Relaxed structures from a DFT study of the aqueous cleavage of the Si-O bond of SiF2-O in the ring SiF2O(SiH2O)4 (a cluster model of SiO2) by H3PO4; 3 further explicit waters

They can include metastable forms and fragments. Learned potentials proposed many of the starting structures.

The reactants' complex (2 F, 17 H, 12 O, 1 P and 5 Si atoms, singlet), relaxed in B3LYP-D4 in a continuum of water:
37
pbc="F F F"
F 2.03 3.86 1.403
Si 1.524 2.467 0.79
F 2.509 2.276 -0.46
O 0.022 2.722 0.32
Si -1.241 2.439 -0.696
O -2.264 1.356 -0.03
Si -2.848 0.631 1.312
O -2.129 -0.842 1.49
Si -1.049 -1.606 2.476
O 0.223 -0.633 2.781
Si 1.761 -0.143 2.536
O 1.783 1.387 1.931
O 2.535 -1.407 -1.494
P 1.024 -1.051 -1.313
O 0.724 -0.023 -0.29
O 0.384 -2.46 -1.029
O 0.575 -0.627 -2.773
O -2.078 -0.591 -3.142
O -2.201 -2.349 -0.991
O 4.4 0.116 -0.559
H -0.765 1.938 -1.993
H -1.95 3.726 -0.834
H -2.559 1.456 2.503
H -4.29 0.402 1.111
H -0.62 -2.833 1.784
H -1.71 -1.893 3.764
H 2.403 -0.039 3.86
H 2.491 -1.072 1.661
H 4.661 -0.145 0.34
H 3.23 -0.783 -1.09
H -0.637 -2.462 -1
H -0.413 -0.549 -2.912
H -2.527 0.27 -3.126
H -2.359 -1.856 -0.164
H -2.325 -1.694 -1.715
H -2.333 -0.995 -3.987
H 4.02 1.006 -0.462

The products' complex (2 F, 17 H, 12 O, 1 P and 5 Si atoms, singlet), relaxed in B3LYP-D4 in a continuum of water:
37
pbc="F F F"
F 1.925 0.807 -2.073
Si 0.349 0.94 -2.246
F 0.115 1.019 -3.818
O -0.178 2.276 -1.566
Si -1.116 3.068 -0.459
O -2.264 2.053 0.1
Si -3.357 0.853 -0.079
O -2.845 -0.481 0.762
Si -2.602 -0.85 2.364
O -1.436 0.11 2.972
Si 0.006 0.882 2.824
O 0.607 0.697 1.305
O 0.458 -1.725 0.241
P -0.207 -1.869 -1.11
O -0.395 -0.367 -1.68
O -1.709 -2.34 -0.944
O 0.46 -2.72 -2.133
O 3.163 -2.404 -2.246
O 3.29 0.824 0.68
O 3.043 -1.688 0.204
H -1.751 4.191 -1.172
H -0.269 3.515 0.655
H -4.637 1.306 0.496
H -3.46 0.451 -1.492
H -2.192 -2.264 2.4
H -3.847 -0.592 3.11
H -0.185 2.327 3.047
H 0.918 0.296 3.832
H 0.537 -0.215 0.904
H 2.03 -1.766 0.293
H -2.228 -1.781 -0.318
H 2.184 -2.537 -2.328
H 3.215 -1.924 -0.785
H 3.422 1.33 -0.137
H 2.341 0.959 0.916
H 3.381 -1.691 -2.868
H 3.239 -0.689 0.35

An intermediate (2 F, 17 H, 12 O, 1 P and 5 Si atoms, singlet), relaxed in B3LYP-D4 in a continuum of water:
37
pbc="F F F"
F 1.785 -3.777 -0.48
Si 1.292 -2.181 -0.295
F 2.854 -1.742 -0.093
O 0.654 -2.104 -1.808
Si -0.626 -1.723 -2.728
O -0.801 -0.078 -2.838
Si -1.856 1.082 -2.319
O -2.295 0.786 -0.779
Si -2.992 -0.034 0.448
O -2.042 -1.273 0.923
Si -0.849 -1.861 1.882
O 0.317 -2.562 0.977
O 2.552 1.25 -1.033
P 1.602 0.929 0.141
O 2.554 0.934 1.374
O 0.569 2.082 0.25
O 0.86 -0.384 -0.023
O -0.587 2.355 2.494
O 1.733 1.043 -3.417
O 1.492 1.019 3.755
H -1.866 -2.279 -2.147
H -0.367 -2.223 -4.09
H -3.057 1.053 -3.179
H -1.15 2.371 -2.391
H -3.165 0.912 1.571
H -4.279 -0.595 -0.008
H -1.426 -2.933 2.718
H -0.305 -0.773 2.716
H 2.211 1.138 -2.007
H 2.141 0.93 2.299
H 0.038 2.168 1.135
H 0.039 1.88 3.089
H -1.441 1.905 2.597
H 2.253 0.399 -3.924
H 0.831 0.663 -3.36
H 1.284 0.15 4.138
H 2.044 1.472 4.414

An intermediate (2 F, 17 H, 12 O, 1 P and 5 Si atoms, singlet), relaxed in B3LYP-D4 in a continuum of water:
37
pbc="F F F"
F 2.629 -1.814 0.124
Si 1.246 -1.237 -0.476
F 1.927 -1.096 -2.011
O 0.005 -2.176 -0.967
Si -0.955 -2.3 -2.3
O -1.344 -0.801 -2.82
Si -1.819 0.741 -2.538
O -2.244 0.931 -0.971
Si -2.874 0.383 0.431
O -2.076 -0.966 0.898
Si -1.026 -1.926 1.675
O 0.557 -1.479 1.287
O 1.673 2.684 -0.944
P 1.409 1.741 0.268
O 2.565 1.541 1.186
O 0.162 2.382 0.955
O 0.937 0.381 -0.363
O -0.262 1.59 3.376
O 2.266 1.445 -3.112
O 1.849 -0.229 3.078
H -2.166 -3.026 -1.876
H -0.24 -2.995 -3.386
H -2.992 1.017 -3.393
H -0.702 1.653 -2.833
H -2.728 1.434 1.453
H -4.288 0.009 0.22
H -1.245 -3.324 1.286
H -1.107 -1.716 3.132
H 1.917 2.219 -1.827
H 2.313 0.442 2.509
H -0.029 2.066 1.908
H 0.4 0.878 3.509
H -1.127 1.169 3.494
H 1.57 1.598 -3.772
H 2.165 0.507 -2.852
H 2.523 -0.687 3.602
H 1.11 -1.042 2.049

A reactant or product on its own (2 F, 11 H, 9 O, 1 P and 5 Si atoms, singlet), relaxed in B3LYP-D4 in a continuum of water:
28
pbc="F F F"
O -1.968 3.141 2.136
P -1.448 1.867 1.621
O -2.565 0.853 1.211
O -0.508 1.179 2.675
O -0.53 2.012 0.337
Si -0.096 2.151 -1.204
F -1.37 2.354 -2.125
F 0.739 3.499 -1.333
O 0.769 0.918 -1.709
Si 2.163 0.031 -1.797
O 2.726 -0.21 -0.285
Si 2.531 -0.317 1.334
O 0.995 -0.869 1.655
Si 0.139 -2.229 1.229
O -0.382 -2.036 -0.305
Si -1.507 -1.793 -1.458
O -2.221 -0.338 -1.072
H -2.433 0.327 0.361
H 0.004 0.393 2.354
H 1.822 -1.253 -2.426
H 3.161 0.803 -2.556
H 2.63 1.014 1.952
H 3.515 -1.283 1.852
H 1.046 -3.389 1.278
H -1 -2.322 2.157
H -2.514 -2.872 -1.415
H -0.852 -1.696 -2.774
H -2.848 0.068 -1.694
